Relaxed structures: Fm-3m Pb(100) on Im-3m W(100)

4 cells of Pb(100) on 5 of W(100), with [01-1] along [02-1]; the film is strained by +0.6% and +0.6% in the plane and −1.1% along its normal. The learned potential PET-MAD placed the film on the substrate, for up to three pairs of terminations. DFT then relaxed up to 6 Å on each side of the interface, with the rest of the substrate held and the rest of the film rigid, and the same atoms of each slab alone.

The interface (Pb20W40), relaxed in r2SCAN+rVV10:
60
Lattice="3.1589 6.3177 0 -6.3177 3.1589 0 0 0 36" pbc="T T F"
W -1.573 1.579 6.539
W -4.732 4.738 6.539
W -1.573 4.738 6.539
W 1.586 4.738 6.539
W -1.573 7.897 6.539
W -6.315 3.159 7.934
W -3.156 3.159 7.934
W 0.002 3.159 7.934
W -3.156 6.318 7.934
W 0.002 6.318 7.934
W -1.579 1.58 9.585
W -4.738 4.738 9.585
W -1.579 4.738 9.585
W 1.58 4.738 9.585
W -1.579 7.897 9.585
W 0 0 11.128
W -3.159 3.159 11.128
W 0 3.159 11.128
W -3.159 6.318 11.128
W 0 6.318 11.128
W -1.583 1.584 12.726
W -4.742 4.736 12.725
W -1.577 4.743 12.726
W 1.582 4.737 12.724
W -1.579 7.898 12.728
W -3.167 3.164 14.29
W -0.002 3.161 14.286
W -3.155 6.316 14.29
W 0.003 6.326 14.29
W 3.155 6.313 14.291
W -1.579 1.589 15.901
W -4.746 4.742 15.898
W -1.573 4.74 15.899
W 1.576 4.734 15.896
W -1.58 7.898 15.904
W -3.167 3.204 17.379
W 0.003 3.171 17.413
W -3.161 6.295 17.38
W 0.036 6.314 17.378
W 3.126 6.303 17.383
Pb -1.847 1.681 19.399
Pb -4.838 4.466 19.429
Pb -1.497 5.034 19.438
Pb 1.87 4.653 19.472
Pb -0.131 3.369 22.167
Pb -3.279 4.938 22.284
Pb 1.485 6.493 22.292
Pb -1.689 8.081 22.265
Pb -2.477 2.543 24.661
Pb -5.636 4.122 24.661
Pb -0.898 5.702 24.661
Pb -4.057 7.281 24.661
Pb -0.11 3.331 27.189
Pb -3.269 4.911 27.189
Pb 1.469 6.49 27.189
Pb -1.689 8.069 27.189
Pb -2.476 2.541 29.527
Pb -5.635 4.12 29.527
Pb -0.897 5.699 29.527
Pb -4.056 7.279 29.527

The strained slab of Fm-3m Pb(100) alone (Pb20), relaxed in r2SCAN+rVV10:
20
Lattice="3.1589 6.3177 0 -6.3177 3.1589 0 0 0 23.04" pbc="T T F"
Pb -2.508 2.594 6.406
Pb -5.667 4.173 6.406
Pb -0.929 5.753 6.406
Pb -4.087 7.332 6.406
Pb -0.136 3.382 8.911
Pb -3.295 4.961 8.911
Pb 1.443 6.541 8.911
Pb -1.716 8.12 8.911
Pb -2.505 2.593 11.515
Pb -5.664 4.172 11.515
Pb -0.926 5.752 11.515
Pb -4.085 7.331 11.515
Pb -0.138 3.381 14.044
Pb -3.297 4.96 14.044
Pb 1.442 6.54 14.044
Pb -1.717 8.119 14.044
Pb -2.504 2.59 16.382
Pb -5.663 4.17 16.382
Pb -0.925 5.749 16.382
Pb -4.084 7.329 16.382
